Relaxed structures from a DFT study of the asymmetric 41.0° grain boundary (1 -11 7)/(3 -3 1) (Σ57) in CsCl-type NiAl

They can include metastable forms and reference structures, such as a clean host or a free molecule. Learned potentials proposed many of the starting structures, and made any amorphous part.

A form of the boundary (142 Al and 142 Ni atoms), relaxed in r2SCAN:
284
Lattice="10.7152 0 0.0118 3.8269 10.0085 0.0079 0.3915 -0.7282 31.8219" pbc="T T T"
Al 4.973 1.372 0.134
Ni 11.862 7.776 0.25
Al 4.207 4.12 0.358
Ni 7.28 0.493 0.486
Al 3.434 6.883 0.581
Ni 6.502 3.234 0.669
Al 13.396 9.621 0.79
Ni 5.736 6.023 0.87
Al 8.805 2.366 0.989
Ni 4.982 8.754 1.075
Al 8.037 5.125 1.189
Ni 11.136 1.475 1.303
Al 7.27 7.894 1.425
Ni 10.353 4.253 1.488
Al 2.704 0.601 1.636
Ni 9.571 7.011 1.733
Al 1.936 3.346 1.841
Al 11.869 6.117 2.05
Ni 8.832 9.724 1.964
Ni 4.22 2.497 2.241
Al 11.098 8.88 2.344
Ni 3.435 5.233 2.468
Al 6.499 1.599 2.568
Al 5.734 4.389 2.719
Ni 13.359 7.973 2.714
Ni 8.799 0.722 2.854
Al 4.973 7.13 2.952
Ni 8.006 3.478 3.061
Al 4.227 9.828 3.148
Al 10.326 2.65 3.318
Ni 7.29 6.254 3.265
Al 9.563 5.35 3.571
Ni 6.502 9.003 3.579
Ni 1.935 1.703 3.712
Al 8.819 8.089 3.849
Ni 11.852 4.48 3.851
Al 4.276 0.802 3.986
Ni 11.125 7.192 4.103
Al 3.403 3.63 4.384
Ni 10.334 9.88 4.53
Ni 5.696 2.875 4.629
Al 2.678 6.305 4.609
Ni 4.949 5.486 4.75
Al 7.99 1.795 4.902
Al 12.636 9.138 4.872
Ni 10.359 1.057 4.998
Ni 4.153 8.185 5.005
Al 7.27 4.697 5.126
Al 6.54 7.332 5.358
Ni 9.524 3.708 5.458
Ni 8.86 6.439 5.625
Al 11.86 2.798 5.769
Al 1.761 -0.051 5.856
Ni 3.369 1.738 5.888
Al 11.139 5.428 5.916
Ni 8.03 9.195 5.91
Al 10.558 8.048 6.332
Al 5.624 1.385 6.445
Ni 7.318 3.09 6.797
Al 5.081 4.177 6.873
Ni 2.716 5.023 6.95
Ni 4.836 6.7 6.867
Ni 14.013 9.712 6.912
Ni 7.606 0.265 6.985
Al 9.415 1.993 7.181
Al 13.272 7.491 7.171
Al 2.878 2.758 7.869
Ni 11.214 3.654 7.931
Al 8.986 4.651 7.893
Ni 3.013 0.273 8.044
Ni 11.361 6.235 7.996
Ni 8.954 7.045 8.027
Al 9.12 9.407 7.982
Al 6.682 7.797 8.138
Al 0.756 1.072 8.407
Ni 6.666 5.266 8.539
Ni 4.448 8.589 8.758
Al 6.738 2.833 9.007
Al 4.386 6.16 9.045
Al 12.833 9.636 8.986
Ni 4.402 3.794 9.385
Ni 6.739 0.438 9.501
Al 2.039 4.729 9.543
Ni 12.97 7.195 9.559
Al 10.612 7.912 9.627
Al 4.441 1.327 9.724
Ni 10.396 5.389 10.001
Ni 8.242 8.823 10.042
Ni 2.149 2.188 10.056
Al 10.488 3.001 10.199
Al 8.202 6.366 10.227
Al 5.992 9.719 10.325
Ni 5.983 7.28 10.589
Ni 10.604 0.578 10.706
Ni 8.231 3.956 10.665
Al 5.956 4.824 10.942
Al 8.309 1.497 10.978
Al 3.724 8.173 11.058
Ni 6.012 2.354 11.281
Ni 3.621 5.672 11.304
Ni 12.093 9.041 11.287
Al 12.024 6.54 11.649
Al 5.956 -0.122 11.679
Al 3.663 3.234 11.655
Ni 12.05 4.083 11.914
Ni 9.743 7.425 11.925
Ni 3.663 0.759 12.006
Al 1.377 1.661 12.316
Al 9.766 4.984 12.297
Al 7.472 8.319 12.307
Ni 9.799 2.539 12.61
Ni 7.462 5.873 12.578
Ni 5.195 9.232 12.672
Al 5.182 6.745 12.937
Al 9.781 0.074 12.971
Al 7.489 3.415 12.952
Ni 5.185 4.297 13.241
Ni 7.503 0.949 13.274
Ni 13.593 7.612 13.284
Al 5.204 1.841 13.611
Al 2.878 5.159 13.603
Al 11.298 8.495 13.594
Ni 2.9 2.717 13.96
Ni 11.297 6.041 13.957
Ni 9.007 9.385 13.958
Al 2.905 0.262 14.295
Al 11.316 3.593 14.259
Al 9 6.92 14.252
Ni 11.319 1.14 14.606
Ni 9.018 4.461 14.596
Ni 6.7 7.805 14.581
Al 9.018 2.01 14.921
Al 6.713 5.346 14.91
Al 4.416 8.682 14.931
Ni 12.841 9.558 15.248
Ni 6.732 2.896 15.265
Ni 4.418 6.238 15.263
Al 6.728 0.435 15.577
Al 4.436 3.778 15.571
Al 12.831 7.1 15.575
Ni 4.443 1.318 15.927
Ni 2.127 4.646 15.911
Ni 10.526 7.974 15.895
Al 2.138 2.192 16.246
Al 8.241 8.857 16.245
Al 10.533 5.514 16.251
Ni 2.127 -0.266 16.574
Ni 10.551 3.053 16.559
Ni 8.237 6.396 16.556
Al 10.553 0.61 16.891
Al 8.256 3.946 16.911
Al 5.951 7.281 16.9
Ni 8.269 1.487 17.241
Ni 5.951 4.831 17.226
Ni 3.649 8.151 17.216
Al 12.064 9.03 17.527
Al 5.969 2.372 17.569
Al 3.653 5.699 17.563
Ni 5.962 -0.094 17.864
Ni 3.672 3.251 17.865
Ni 12.069 6.575 17.862
Al 3.67 0.797 18.227
Al 12.09 4.132 18.219
Al 9.764 7.451 18.211
Ni 1.376 1.68 18.537
Ni 7.466 8.343 18.547
Ni 9.784 4.995 18.58
Al 9.787 2.546 18.885
Al 7.48 5.877 18.87
Al 5.188 9.217 18.85
Ni 9.774 0.06 19.149
Ni 7.506 3.419 19.243
Ni 5.17 6.752 19.212
Al 7.497 0.973 19.514
Al 5.203 4.308 19.525
Al 13.591 7.631 19.505
Ni 11.305 8.533 19.816
Ni 5.226 1.867 19.897
Ni 2.919 5.209 19.907
Al 9.013 9.413 20.143
Al 2.945 2.752 20.173
Al 11.306 6.058 20.166
Ni 2.876 0.251 20.535
Ni 11.348 3.62 20.517
Ni 8.957 6.937 20.541
Al 11.244 1.119 20.764
Al 6.66 7.795 20.844
Al 9.013 4.468 20.879
Ni 4.365 8.714 21.116
Ni 8.986 2.012 21.233
Ni 6.738 5.336 21.156
Al 8.977 -0.427 21.497
Al 6.767 2.926 21.595
Al 4.481 6.291 21.622
Ni 6.727 0.469 21.779
Ni 4.573 3.903 21.821
Ni 12.82 7.104 21.766
Al 10.528 7.965 22.098
Al 4.357 1.38 22.195
Ni 1.999 2.097 22.262
Al 2.215 4.563 22.267
Ni 8.23 8.854 22.321
Ni 10.566 5.498 22.436
Al 2.136 -0.344 22.835
Al 10.582 3.132 22.777
Al 8.231 6.459 22.815
Ni 10.521 0.703 23.063
Ni 8.303 4.026 23.283
Al 14.213 8.22 23.415
Al 8.287 1.495 23.684
Al 5.849 -0.115 23.84
Ni 6.015 2.247 23.795
Ni 3.607 3.057 23.826
Ni 11.956 9.019 23.778
Al 5.983 4.641 23.929
Ni 3.755 5.637 23.891
Al 12.091 6.534 23.953
Al 5.554 7.298 24.64
Al 1.696 1.801 24.651
Ni 7.362 9.027 24.837
Ni 0.956 -0.42 24.91
Ni 12.252 4.269 24.872
Al 9.888 5.115 24.948
Ni 10.133 2.592 24.955
Ni 7.65 6.202 25.025
Al 9.345 7.907 25.377
Al 4.411 1.244 25.49
Ni 6.938 0.097 25.912
Al 3.83 3.864 25.906
Ni 11.6 7.554 25.933
Al 13.208 9.343 25.966
Al 3.109 6.494 26.053
Ni 6.109 2.853 26.197
Ni 5.445 5.584 26.364
Al 8.428 1.96 26.463
Al 7.699 4.595 26.696
Ni 10.816 1.107 26.817
Ni 4.61 8.235 26.823
Al 6.979 7.497 26.919
Al 2.333 0.154 26.95
Ni 10.02 3.806 27.072
Al 12.291 2.987 27.213
Ni 9.273 6.417 27.193
Ni 4.635 -0.588 27.291
Al 11.566 5.661 27.438
Ni 3.844 2.099 27.719
Al 10.693 8.49 27.836
Al 6.149 1.203 27.973
Ni 3.117 4.811 27.971
Ni 13.034 7.589 28.11
Ni 8.466 0.288 28.242
Al 5.405 3.942 28.25
Al 4.643 6.642 28.504
Ni 7.678 3.038 28.556
Al 10.742 -0.536 28.673
Ni 6.963 5.814 28.761
Al 9.996 2.162 28.87
Ni 6.17 8.57 28.968
Ni 1.61 1.319 29.108
Al 9.235 4.903 29.103
Al 8.469 7.693 29.254
Ni 11.533 4.059 29.354
Al 3.871 0.412 29.477
Ni 10.749 6.795 29.581
Al 3.1 3.175 29.772
Ni 6.136 -0.432 29.858
Al 13.032 5.946 29.981
Ni 5.398 2.281 30.089
Al 12.265 8.691 30.186
Ni 4.616 5.038 30.333
Al 7.699 1.398 30.397
Ni 3.832 7.816 30.519
Al 6.932 4.167 30.633
Ni 9.987 0.538 30.747
Al 6.164 6.926 30.832
Al 1.573 -0.329 31.032
Ni 9.233 3.269 30.952
Al 11.535 2.409 31.24
Ni 8.467 6.058 31.152
Ni 7.688 8.799 31.336
Al 10.762 5.172 31.463
Ni 3.106 1.516 31.571
Al 9.996 7.92 31.687
Ni 2.305 4.276 31.822

A form of the boundary (141 Al and 141 Ni atoms), relaxed in r2SCAN:
282
Lattice="10.7152 0 0.0024 3.8269 10.0085 0.0018 -0.7548 -5.2616 31.5928" pbc="T T T"
Al 0 0 0
Al 9.954 2.749 0.191
Ni 6.875 6.385 0.152
Al 9.191 5.49 0.435
Ni 6.115 9.135 0.381
Ni 1.519 1.872 0.534
Ni 11.512 4.612 0.739
Al 8.412 8.248 0.677
Al 3.808 1.001 0.89
Ni 10.728 7.387 0.971
Al 3.068 3.732 1.098
Ni 6.125 0.139 1.17
Al 13.026 6.501 1.346
Ni 5.351 2.855 1.42
Al 12.253 9.27 1.517
Al 7.663 1.998 1.706
Ni 4.605 5.579 1.685
Al 6.906 4.699 1.946
Ni 3.828 8.4 1.896
Ni 9.931 1.15 2.147
Al 6.089 7.488 2.242
Ni 9.208 3.81 2.319
Al 1.507 0.251 2.442
Ni 8.397 6.589 2.505
Al 11.503 2.976 2.59
Ni 7.617 9.399 2.743
Al 10.748 5.75 2.761
Ni 3.045 2.107 3.012
Al 9.928 8.522 3.015
Ni 2.357 4.789 3.211
Al 5.332 1.246 3.265
Ni 12.234 7.687 3.419
Al 4.62 3.898 3.535
Ni 7.64 0.418 3.553
Al 3.85 6.728 3.697
Ni 6.919 3.036 3.807
Al 9.891 -0.467 3.994
Ni 6.174 5.685 4.051
Al 9.224 2.207 4.444
Al 8.436 4.889 4.368
Ni 5.223 8.733 4.401
Ni 0.783 1.403 4.48
Ni 10.77 4.159 4.514
Al 7.553 7.726 4.505
Ni 9.895 6.829 4.736
Al 3.021 0.501 4.875
Ni 5.313 -0.357 5.043
Al 12.294 6.004 5.2
Al 2.247 3.211 5.251
Ni 4.592 2.264 5.448
Ni 3.821 5.055 5.475
Al 11.419 8.734 5.466
Al 6.893 1.374 5.662
Ni 13.756 7.798 5.709
Al 5.472 6.894 5.988
Al 6.024 4.127 6.105
Ni 7.725 5.963 6.352
Ni 10.736 2.736 6.541
Al 0.355 0.136 6.566
Al 10.231 5.325 6.561
Al 8.967 8.003 6.629
Ni 6.683 8.891 6.612
Ni 2.298 1.508 6.994
Al 8.458 3.483 7.039
Ni 8.808 1.069 7.2
Ni 6.644 -0.384 7.685
Al 4.441 0.665 7.681
Ni 6.477 2.262 7.728
Ni 4.141 3.198 7.714
Ni 4.385 8.014 7.695
Al 12.747 8.679 7.732
Al 4.114 5.58 7.752
Ni 12.495 6.186 7.783
Al 1.821 3.73 8.071
Al 10.46 7.215 8.5
Ni 10.375 4.599 8.735
Ni 8.081 8.192 8.731
Al 2.072 -0.609 8.82
Al 10.4 2.154 8.832
Al 8.098 5.665 8.799
Ni 5.843 6.631 9.19
Ni 10.331 -0.201 9.303
Ni 8.122 3.188 9.39
Al 5.773 4.031 9.376
Al 7.987 0.748 9.467
Al 3.401 7.304 9.666
Ni 3.375 4.783 9.846
Ni 5.667 1.539 9.874
Al 3.373 2.345 9.949
Ni 11.917 8.302 10.022
Al 5.791 -0.834 10.227
Al 11.885 5.772 10.249
Ni 3.513 -0.007 10.62
Ni 11.846 3.333 10.568
Ni 9.565 6.677 10.606
Al 1.165 0.901 10.871
Al 7.298 7.563 10.905
Al 9.565 4.222 10.954
Ni 1.204 -1.535 11.097
Ni 7.226 5.109 11.096
Ni 9.585 1.736 11.161
Al 7.246 2.628 11.528
Al 4.975 5.963 11.452
Al 9.607 -0.697 11.578
Ni 4.937 3.503 11.713
Ni 7.32 0.182 11.855
Ni 13.401 6.823 11.903
Al 5.011 1.074 12.182
Al 2.683 4.382 12.179
Al 11.105 7.722 12.23
Ni 2.703 1.946 12.414
Ni 4.985 -1.391 12.551
Ni 11.097 5.257 12.558
Al 2.683 -0.52 12.841
Al 11.101 2.8 12.858
Al 8.783 6.135 12.854
Ni 11.104 0.36 13.177
Ni 8.796 3.674 13.205
Ni 6.493 7.011 13.154
Al 6.491 4.56 13.438
Al 0.402 -2.098 13.473
Al 8.82 1.234 13.516
Ni 6.533 2.115 13.825
Ni 4.216 5.464 13.803
Ni 8.819 -1.22 13.858
Al 4.22 2.995 14.098
Al 6.532 -0.338 14.166
Al 12.633 6.321 14.179
Ni 4.232 0.538 14.467
Ni 12.638 3.858 14.488
Ni 10.328 7.204 14.49
Al 4.214 -1.928 14.813
Al 1.931 1.412 14.786
Al 10.334 4.738 14.837
Ni 1.922 -1.052 15.118
Ni 8.03 5.619 15.135
Ni 10.347 2.282 15.182
Al 10.348 -0.171 15.485
Al 8.041 3.16 15.483
Al 5.746 6.503 15.453
Ni -0.374 -2.629 15.797
Ni 8.059 0.698 15.841
Ni 5.735 4.052 15.752
Al 8.048 -1.753 16.141
Al 5.753 1.59 16.11
Al 3.447 4.921 16.109
Ni 3.447 2.468 16.412
Ni 5.765 -0.869 16.459
Ni 11.872 5.802 16.475
Al 3.46 0.012 16.757
Al 11.864 3.338 16.808
Al 9.581 6.678 16.781
Ni 3.466 -2.454 17.104
Ni 1.156 0.892 17.106
Ni 9.562 4.212 17.127
Al 1.162 -1.571 17.415
Al 7.262 5.087 17.428
Al 9.574 1.755 17.495
Ni 4.975 5.97 17.735
Ni 9.578 -0.714 17.791
Ni 7.261 2.635 17.769
Al 4.975 3.516 18.078
Al 13.393 6.848 18.121
Al 7.303 0.19 18.156
Ni 7.301 -2.261 18.439
Ni 4.998 1.076 18.388
Ni 2.69 4.39 18.417
Al 5.012 -1.386 18.739
Al 2.693 1.949 18.735
Al 11.111 5.27 18.753
Ni 2.698 -0.507 19.036
Ni 8.809 6.141 19.043
Ni 11.091 2.804 19.179
Al 2.689 -2.973 19.364
Al 11.111 0.368 19.414
Al 8.784 3.676 19.411
Ni 0.393 -2.073 19.691
Ni 6.474 4.567 19.738
Ni 8.857 1.247 19.88
Al 4.187 5.447 20.016
Al 8.819 -1.213 20.142
Al 6.548 2.122 20.066
Ni 4.21 3.014 20.433
Ni 6.568 -0.359 20.498
Ni 12.59 6.285 20.496
Al 4.229 0.528 20.64
Al 6.497 -2.814 20.688
Al 12.629 3.849 20.722
Ni 4.229 -1.927 20.988
Ni 1.948 1.417 21.025
Ni 10.281 4.757 20.974
Al 1.909 -1.022 21.345
Al 8.003 5.584 21.367
Ni 1.877 -3.552 21.572
Al 10.421 2.405 21.644
Ni 10.42 -0.033 21.748
Ni 8.127 3.211 21.719
Al 10.393 -2.554 21.927
Al 5.807 4.002 22.126
Al 8.022 0.719 22.217
Ni 5.672 1.562 22.204
Ni 3.464 4.951 22.29
Ni 7.952 -1.881 22.403
Al 5.697 -0.915 22.794
Al 3.394 2.596 22.761
Al 11.722 5.359 22.774
Ni 5.713 -3.443 22.862
Ni 3.42 0.15 22.859
Al 3.334 -2.465 23.094
Al 11.973 1.02 23.523
Ni 1.299 -1.437 23.811
Al 9.68 -0.83 23.842
Al 1.047 -3.929 23.861
Ni 9.41 -3.264 23.899
Ni 9.654 1.552 23.88
Ni 7.317 2.488 23.865
Al 9.354 4.084 23.913
Ni 7.15 5.134 23.909
Ni 4.986 3.68 24.393
Al 5.336 1.267 24.555
Ni 11.497 3.241 24.599
Ni 7.112 -4.141 24.981
Al 4.827 -3.253 24.964
Al 3.564 -0.575 25.033
Al 13.44 4.613 25.028
Ni 3.058 2.014 25.052
Ni 6.069 -1.213 25.242
Al 7.77 0.622 25.488
Al 8.322 -2.144 25.606
Ni 0.038 -3.048 25.885
Al 6.902 3.375 25.931
Al 2.375 -3.984 26.127
Ni 9.973 -0.305 26.118
Ni 9.202 2.486 26.146
Al 11.547 1.539 26.342
Al 1.5 -1.254 26.394
Ni 8.481 5.107 26.551
Al 10.773 4.249 26.719
Ni 3.899 -2.079 26.857
Al 6.241 -2.976 27.088
Ni 3.024 0.591 27.079
Al 4.571 2.542 27.149
Ni 13.011 3.347 27.113
Ni 8.571 -3.984 27.193
Al 5.358 -0.14 27.226
Ni 7.621 -0.935 27.543
Al 3.904 5.217 27.599
Ni 6.875 1.714 27.787
Al 9.944 -1.978 27.897
Ni 6.154 4.331 28.04
Al 9.175 0.851 28.058
Ni 1.56 -2.937 28.174
Al 8.463 3.504 28.329
Ni 11.437 -0.039 28.382
Al 3.866 -3.772 28.579
Ni 10.75 2.643 28.581
Al 3.046 -1 28.833
Ni 6.177 -4.65 28.85
Al 2.291 1.774 29.003
Ni 5.397 -1.839 29.088
Al 12.287 4.499 29.152
Ni 4.586 0.94 29.275
Al 7.705 -2.738 29.352
Ni 3.863 3.6 29.446
Al 6.889 0.051 29.648
Ni 9.966 -3.65 29.698
Ni 9.189 -0.829 29.908
Al 6.131 2.752 29.888
Al 1.541 -4.521 30.076
Al 0.768 -1.751 30.247
Ni 8.443 1.894 30.173
Ni 7.669 4.61 30.423
Al 10.726 1.018 30.495
Ni 3.066 -2.637 30.622
Al 9.986 3.749 30.704
Al 5.382 -3.498 30.917
Ni 2.283 0.137 30.854
Ni 12.275 2.878 31.059
Ni 7.679 -4.385 31.212
Al 4.604 -0.74 31.159
Ni 6.919 -1.635 31.441
Al 3.841 2.001 31.402

A form of the boundary (147 Al and 147 Ni atoms), relaxed in r2SCAN:
294
Lattice="10.7152 0 0.0055 3.8269 10.0085 0.006 -1.4967 5.7429 32.9873" pbc="T T T"
Ni 0 0 0
Al 6.887 6.385 0.105
Ni 9.959 2.746 0.243
Al 6.123 9.134 0.318
Ni 9.197 5.503 0.441
Al 1.537 1.87 0.533
Ni 8.429 8.256 0.652
Al 11.492 4.621 0.755
Ni 3.845 0.992 0.865
Al 10.728 7.375 0.989
Ni 3.08 3.75 1.101
Al 9.958 10.129 1.216
Ni 13.038 6.512 1.332
Al 5.361 2.876 1.432
Al 4.604 5.626 1.638
Ni 12.249 9.255 1.565
Ni 7.666 1.992 1.77
Al 3.836 8.369 1.872
Ni 6.899 4.731 1.95
Al 9.948 1.117 2.102
Ni 6.158 7.501 2.18
Al 9.186 3.861 2.326
Ni 5.359 10.252 2.407
Al 8.438 6.6 2.515
Ni 11.502 2.993 2.627
Al 7.661 9.36 2.739
Ni 10.728 5.719 2.826
Al 3.071 2.1 2.92
Ni 9.963 8.486 3.066
Al 2.305 4.881 3.153
Ni 5.351 1.234 3.287
Al 12.255 7.619 3.416
Ni 4.577 3.999 3.552
Al 11.464 10.375 3.671
Al 6.884 3.085 3.827
Ni 3.836 6.692 3.753
Al 6.153 5.843 3.984
Ni 13.747 9.487 3.966
Ni 9.16 2.239 4.229
Al 5.361 8.628 4.23
Al 0.725 1.369 4.499
Ni 8.413 4.968 4.461
Ni 7.698 7.683 4.598
Al 10.7 4.074 4.718
Ni 6.853 10.504 4.806
Ni 2.307 3.249 4.912
Al 10.019 6.788 4.863
Al 9.197 9.619 5.113
Ni 12.284 5.943 5.236
Al 4.535 2.347 5.385
Ni 11.501 8.747 5.575
Ni 6.765 1.529 5.818
Ni 6.151 4.224 5.781
Al 3.083 7.782 5.8
Al 3.867 5.058 5.863
Ni 5.416 6.981 5.915
Al 12.99 10.655 6.049
Al 8.333 3.33 6.337
Ni 4.601 9.707 6.324
Al 6.929 8.807 6.648
Ni 10.575 2.484 6.682
Al 7.618 6.014 6.703
Ni 9.225 7.88 6.723
Al 2.194 1.602 6.772
Ni 9.947 5.165 6.776
Al 1.532 4.29 6.97
Ni 8.496 10.599 7.225
Al 11.4 7.179 7.509
Ni 13.239 9.023 7.716
Al 5.651 3.022 7.813
Ni 5.459 5.516 7.833
Al 10.982 10.067 7.786
Ni 2.921 6.391 7.89
Al 4.75 7.906 8.081
Ni 3.426 4.077 8.37
Ni 1.136 2.715 8.833
Al 8.973 8.652 8.818
Al 3.405 1.799 8.924
Ni 11.477 5.252 8.884
Ni 9.121 6.189 8.867
Al 4.404 10.41 8.91
Al 9.478 3.663 8.976
Ni 6.666 9.461 8.967
Al 6.882 6.9 9.309
Ni 7.011 4.395 9.534
Ni 12.885 10.989 9.5
Al 6.943 1.97 9.92
Al 2.347 8.533 9.929
Al 4.597 5.483 9.972
Ni 4.81 3.01 10.315
Ni 10.737 9.534 10.288
Ni 2.319 6.187 10.413
Al 10.726 7.045 10.525
Al 2.361 3.769 10.577
Al 8.439 10.417 10.695
Ni 6.046 11.21 10.903
Ni 10.742 4.583 11.029
Ni 8.429 7.934 10.981
Al 0.018 2.15 11.071
Al 8.477 5.493 11.185
Al 6.062 8.792 11.189
Ni 8.53 3.058 11.371
Ni 3.808 9.746 11.548
Ni 6.192 6.376 11.662
Al 6.253 3.961 11.912
Al 3.863 7.277 11.91
Al 12.272 10.616 11.859
Ni 3.904 4.804 12.23
Ni 12.254 8.15 12.188
Ni 9.982 11.51 12.2
Al 3.839 2.343 12.521
Al 1.56 5.663 12.6
Al 9.972 9.019 12.569
Ni 1.548 3.175 12.849
Ni 9.974 6.553 12.885
Ni 7.63 9.866 12.886
Al 9.958 4.086 13.212
Al 5.364 10.763 13.201
Al 7.687 7.446 13.252
Ni 5.372 8.319 13.541
Ni 3.089 11.648 13.476
Ni 7.68 5.02 13.566
Al 7.699 2.539 13.822
Al 5.379 5.857 13.909
Al 3.076 9.198 13.851
Ni 5.384 3.397 14.175
Ni 3.087 6.738 14.199
Ni 11.513 10.089 14.167
Al 3.081 4.269 14.524
Al 11.507 7.619 14.518
Al 9.21 10.956 14.498
Ni 6.908 11.831 14.84
Ni 0.778 5.153 14.87
Ni 9.221 8.5 14.87
Al 0.782 2.695 15.172
Al 9.217 6.043 15.194
Al 6.914 9.377 15.175
Ni 9.195 3.588 15.493
Ni 6.913 6.926 15.544
Ni 4.621 10.237 15.5
Al 6.908 4.456 15.843
Al 4.609 7.786 15.831
Al 13.045 11.137 15.813
Ni 10.752 12.016 16.148
Ni 4.61 5.325 16.194
Ni 2.324 8.665 16.16
Al 4.618 2.878 16.493
Al 2.31 6.203 16.502
Al 10.753 9.561 16.484
Ni 2.311 3.749 16.838
Ni 10.738 7.1 16.826
Ni 8.452 10.44 16.792
Al 6.154 11.309 17.143
Al 0.017 4.628 17.173
Al 8.454 7.979 17.155
Ni 6.149 8.839 17.442
Ni 8.442 5.527 17.486
Ni 3.867 12.176 17.492
Al 6.148 6.388 17.81
Al 3.845 9.722 17.792
Al 12.281 13.069 17.814
Ni 6.155 3.934 18.146
Ni 3.842 7.265 18.115
Ni 12.284 10.612 18.116
Al 3.853 4.809 18.488
Al 1.556 8.145 18.468
Al 9.982 11.496 18.462
Ni 1.55 5.675 18.819
Ni 9.976 9.026 18.787
Ni 7.678 12.368 18.811
Al 9.987 6.567 19.135
Al 7.683 9.908 19.077
Al 5.363 13.225 19.164
Ni 7.69 7.446 19.445
Ni 5.382 10.745 19.42
Ni 9.974 4.116 19.51
Al 5.375 8.319 19.734
Al 7.699 5.002 19.785
Al 3.105 11.679 19.774
Ni 5.433 5.898 20.1
Ni 3.088 9.212 20.101
Ni 11.515 12.589 20.136
Al 3.09 6.746 20.417
Al 11.503 10.101 20.385
Al 9.223 13.422 20.465
Ni 3.08 4.255 20.785
Ni 0.808 7.614 20.798
Ni 9.158 10.961 20.756
Al 0.79 5.149 21.127
Al 9.2 8.488 21.076
Al 6.809 11.804 21.074
Ni 6.871 9.389 21.323
Ni 9.254 6.019 21.438
Ni 4.532 12.707 21.614
Al 7 6.972 21.797
Al 4.585 10.271 21.801
Al 13.045 13.615 21.915
Ni 4.633 7.831 22.004
Ni 2.32 11.181 21.957
Ni 7.017 4.555 22.082
Al 4.623 5.348 22.291
Al 10.701 11.995 22.408
Al 2.336 8.72 22.461
Ni 10.744 9.578 22.573
Ni 2.325 6.23 22.697
Ni 8.252 12.755 22.671
Al 8.465 10.282 23.014
Al 10.716 7.231 23.057
Al 6.119 13.795 23.066
Ni 0.178 4.775 23.486
Ni 6.051 11.37 23.452
Al 6.18 8.865 23.677
Ni 6.396 6.304 24.019
Al 3.584 12.102 24.01
Al 8.659 5.355 24.076
Ni 3.941 9.576 24.119
Ni 1.586 10.512 24.101
Al 9.657 13.965 24.062
Al 4.089 7.113 24.167
Ni 11.927 13.05 24.153
Ni 9.636 11.688 24.615
Al 8.313 7.859 24.904
Ni 10.142 9.373 25.096
Al 2.081 5.698 25.2
Ni 7.604 10.249 25.153
Al 7.412 12.743 25.172
Ni -0.177 6.742 25.27
Al 1.662 8.586 25.476
Ni 4.566 5.166 25.761
Al 11.531 11.474 26.016
Ni 3.115 10.6 26.21
Al 10.869 14.163 26.214
Al 6.133 6.958 26.338
Ni 3.838 7.885 26.263
Al 5.445 9.751 26.283
Ni 2.487 13.281 26.303
Al 4.729 12.434 26.649
Ni 8.461 6.058 26.662
Al 0.073 5.11 26.937
Ni 7.646 8.784 27.071
Al 9.195 10.706 27.122
Al 9.979 7.982 27.186
Ni 6.911 11.541 27.205
Ni 6.298 14.235 27.168
Ni 1.561 7.018 27.411
Al 8.527 13.418 27.601
Ni 0.778 9.821 27.75
Al 3.865 6.146 27.872
Al 3.043 8.977 28.123
Ni 10.755 12.516 28.074
Ni 6.209 5.261 28.18
Al 2.362 11.69 28.268
Ni 5.364 8.082 28.388
Ni 4.649 10.797 28.525
Al 12.338 14.396 28.487
Al 7.701 7.136 28.756
Ni 3.903 13.526 28.757
Ni -0.685 6.278 29.02
Al 6.909 9.921 29.001
Ni 9.226 9.073 29.233
Al 6.178 12.68 29.159
Al 1.598 5.39 29.315
Ni 8.485 11.765 29.434
Al 0.808 8.146 29.57
Ni 7.711 14.531 29.699
Al 10.757 10.884 29.833
Ni 3.1 7.279 29.92
Al 9.991 13.665 30.066
Al 5.401 6.405 30.247
Ni 2.335 10.046 30.16
Ni 1.56 12.772 30.359
Al 4.624 9.165 30.47
Ni 7.704 5.513 30.579
Al 3.876 11.904 30.66
Ni 6.905 8.264 30.806
Al 3.115 14.648 30.884
Ni 6.163 11.034 31.036
Al 9.227 7.396 31.114
Ni 5.397 13.773 31.216
Al 8.459 10.139 31.347
Ni 0.814 6.51 31.421
Al 7.702 12.889 31.554
Ni 0.024 9.253 31.654
Al 3.104 5.636 31.77
Ni 9.983 12.015 31.885
Al 2.334 8.39 31.997
Ni 9.218 14.773 32.121
Al 1.57 11.143 32.231
Ni 4.633 7.509 32.334
Ni 3.865 10.262 32.544
Al 11.526 13.895 32.453
Al 6.94 6.63 32.668
Ni 3.103 13.019 32.743
Al 6.176 9.38 32.881
